Relaxed surfaces of K2GaAlTeSe3 (Cmmm)

Miller indices refer to the conventional cell with roughly a = 11.8 Å, b = 11.6 Å, c = 6.6 Å. A slab's termination, or an adsorbate's site, needn't be the most stable one. Unless it was free, the lattice is the bulk crystal's, which may come from another functional.

A (100) slab (4 Al, 4 Ga, 8 K, 12 Se and 4 Te atoms), relaxed in r2SCAN:
32
Lattice="6.594 0 0 0 11.6966 0 0 0 27.1801" pbc="T T F"
K 4.892 3.042 8.247
K 4.892 8.654 8.247
Te 6.521 0 8.563
Se 3.398 5.848 8.942
Ga 1.654 0 10.573
Ga 4.82 0 10.638
Se 3.235 1.835 10.675
Se 0.063 4.062 10.741
Al 1.708 5.848 10.7
Se 0.063 7.635 10.741
Se 3.235 9.862 10.675
Al 5.016 5.848 10.782
Se 3.323 5.848 12.523
Te 6.57 0 12.581
K 1.688 2.919 13.604
K 4.906 2.929 13.576
K 1.688 8.777 13.604
K 4.906 8.768 13.576
Te 0.024 5.848 14.599
Se 3.271 0 14.657
Al 1.578 0 16.398
Se 6.531 1.787 16.439
Se 6.531 9.91 16.439
Al 4.886 0 16.48
Se 3.359 4.013 16.505
Ga 1.774 5.848 16.542
Se 3.359 7.683 16.505
Ga 4.94 5.848 16.607
Se 3.196 0 18.238
Te 0.073 5.848 18.617
K 1.702 2.806 18.933
K 1.702 8.891 18.933

A (100) slab (4 Al, 4 Ga, 8 K, 12 Se and 4 Te atoms), relaxed in r2SCAN with the first 8 atoms held:
32
Lattice="6.594 0 0 0 11.6966 0 0 0 26.2565" pbc="T T F"
Se 3.297 0 12.472
Te 0 5.848 12.666
K 1.69 2.924 13.59
K 4.904 2.924 13.59
K 1.69 8.772 13.59
K 4.904 8.772 13.59
Te 0 0 14.514
Se 3.297 5.848 14.708
K 1.668 2.806 8.116
K 4.926 2.806 8.116
K 1.668 8.891 8.116
K 4.926 8.891 8.116
Te 0 5.848 8.456
Se 3.297 0 8.854
Se 0 1.787 10.62
Se 3.297 4.01 10.587
Se 3.297 7.687 10.587
Se 0 9.91 10.62
Ga 1.678 5.848 10.676
Ga 4.916 5.848 10.676
Al 1.648 0 10.756
Al 4.946 0 10.756
Se 0 4.061 16.332
Se 0 7.636 16.332
Se 3.297 1.852 16.39
Se 3.297 9.844 16.39
Ga 1.759 0 16.532
Ga 4.835 0 16.532
Al 1.63 5.848 16.536
Al 4.964 5.848 16.536
Se 3.297 5.848 18.233
Te 0 0 18.449

A (010) slab (4 Al, 4 Ga, 8 K, 12 Se and 4 Te atoms), relaxed in r2SCAN:
32
Lattice="6.594 0 0 0 11.6201 0 0 0 27.2566" pbc="T T F"
K 1.973 2.792 8.216
K 1.973 8.828 8.216
Se 3.135 5.81 8.761
Se 0.18 0 8.989
Te 6.456 3.829 10.607
Ga 4.742 5.81 10.59
Te 6.456 7.791 10.607
Ga 1.581 5.81 10.668
Al 5.089 0 10.771
Se 3.413 1.767 10.843
Se 3.413 9.853 10.843
Al 1.75 0 10.856
Se 3.211 5.81 12.472
Se 0.078 0 12.607
K 1.67 2.928 13.563
K 1.67 8.692 13.563
K 4.924 2.882 13.693
K 4.924 8.738 13.693
Se 6.516 5.81 14.65
Se 3.383 0 14.784
Se 3.181 4.043 16.414
Al 4.844 5.81 16.401
Se 3.181 7.577 16.414
Al 1.505 5.81 16.486
Ga 5.013 0 16.589
Te 0.138 1.981 16.649
Te 0.138 9.639 16.649
Ga 1.852 0 16.666
Se 6.414 5.81 18.268
Se 3.459 0 18.496
K 4.621 3.018 19.041
K 4.621 8.602 19.041

A (110) slab (4 Al, 4 Ga, 8 K, 12 Se and 4 Te atoms), relaxed in r2SCAN with the first 14 atoms held:
32
Lattice="6.594 0 0 0 8.2437 0 0 0 30.6028" pbc="T T F"
Se 3.297 2.781 12.04
Se 0 5.321 12.036
Al 1.636 4.041 13.307
Al 4.958 4.041 13.307
K 1.69 8.163 13.307
K 4.904 8.163 13.307
Se 0 2.761 14.579
Se 3.297 5.3 14.575
Te 0 6.739 16.024
Se 3.297 1.208 16.121
K 1.69 4.014 17.429
K 4.904 4.014 17.429
Ga 1.724 8.136 17.429
Ga 4.87 8.136 17.429
Te 0 6.81 7.594
Se 3.297 1.348 7.875
Ga 1.718 8.185 9.044
Ga 4.876 8.185 9.044
K 1.68 4.111 9.346
K 4.915 4.111 9.346
Se 3.297 6.863 10.38
Te 0 1.297 10.525
Se 3.297 6.807 18.722
Te 0 1.293 18.829
Se 3.297 2.658 20.355
Se 0 5.286 20.357
K 1.671 8.034 21.47
K 4.923 8.034 21.47
Al 1.642 3.964 21.61
Al 4.952 3.964 21.61
Se 0 2.637 22.795
Se 3.297 5.3 22.774

A (311) slab (8 Al, 8 Ga, 16 K, 24 Se and 8 Te atoms), relaxed in r2SCAN:
64
Lattice="10.5565 0 0 -2.361 13.218 0 0 0 26.8402" pbc="T T F"
K 4.774 2.223 7.828
K 3.489 8.538 7.762
Te 7.021 7.779 8.024
Se -1.386 11.545 8.071
Se -0.028 5.067 8.335
Ga -1.555 9.207 8.27
Se 8.43 1.475 8.422
Te 2.859 12.134 8.417
Al -0.307 2.773 8.733
Se 4.025 5.533 8.821
Se 0.57 8.614 9.154
Ga 0.639 11.051 9.312
Se 1.887 2.124 9.351
K 7.1 4.429 9.39
K 5.979 10.952 9.369
Al 1.965 4.548 9.577
Ga 2.896 13.043 10.933
K 7.998 13.043 10.933
K 9.136 6.586 10.995
Al 4.071 6.46 11.082
Se 5.181 2.247 11.238
Se 4.053 8.874 11.312
Te 9.34 3.126 11.823
Se 2.041 5.374 11.84
Te 0.705 11.882 11.787
Se 8.074 9.677 11.932
Se 4.89 12.579 12.247
Se 6.092 6.067 12.352
Ga 7.187 1.775 12.509
K 0.756 8.449 12.617
Al 6.068 8.485 12.617
K 1.95 1.891 12.703
K 4.053 3.875 14.137
K 2.886 10.535 14.224
Al 8.131 10.499 14.224
Ga 9.373 3.991 14.332
Se 8.107 12.917 14.488
Se 9.309 6.405 14.593
Se 6.125 9.307 14.909
Se 3.962 0.392 15
Te 7.22 2.64 15.017
Te 2.937 7.102 15.053
Se -0.411 10.11 15.528
Se 0.823 3.519 15.602
K 5.063 12.398 15.845
Al -0.429 12.523 15.758
Ga 0.746 5.941 15.907
K 6.201 5.941 15.907
Al 4.039 1.218 17.264
K 9.46 1.337 17.45
Se 4.116 3.642 17.49
Ga 3.004 7.933 17.529
K 8.22 8.032 17.471
Se 3.072 10.37 17.686
Se 1.978 0.233 18.019
Al 6.311 2.993 18.107
Se 8.13 4.291 18.418
Te 0.783 6.85 18.424
Se 6.032 0.698 18.505
Ga 5.198 9.777 18.571
Se 5.029 7.439 18.769
Te 7.178 11.204 18.816
K 1.23 3.543 19.012
K 0.153 10.446 19.078
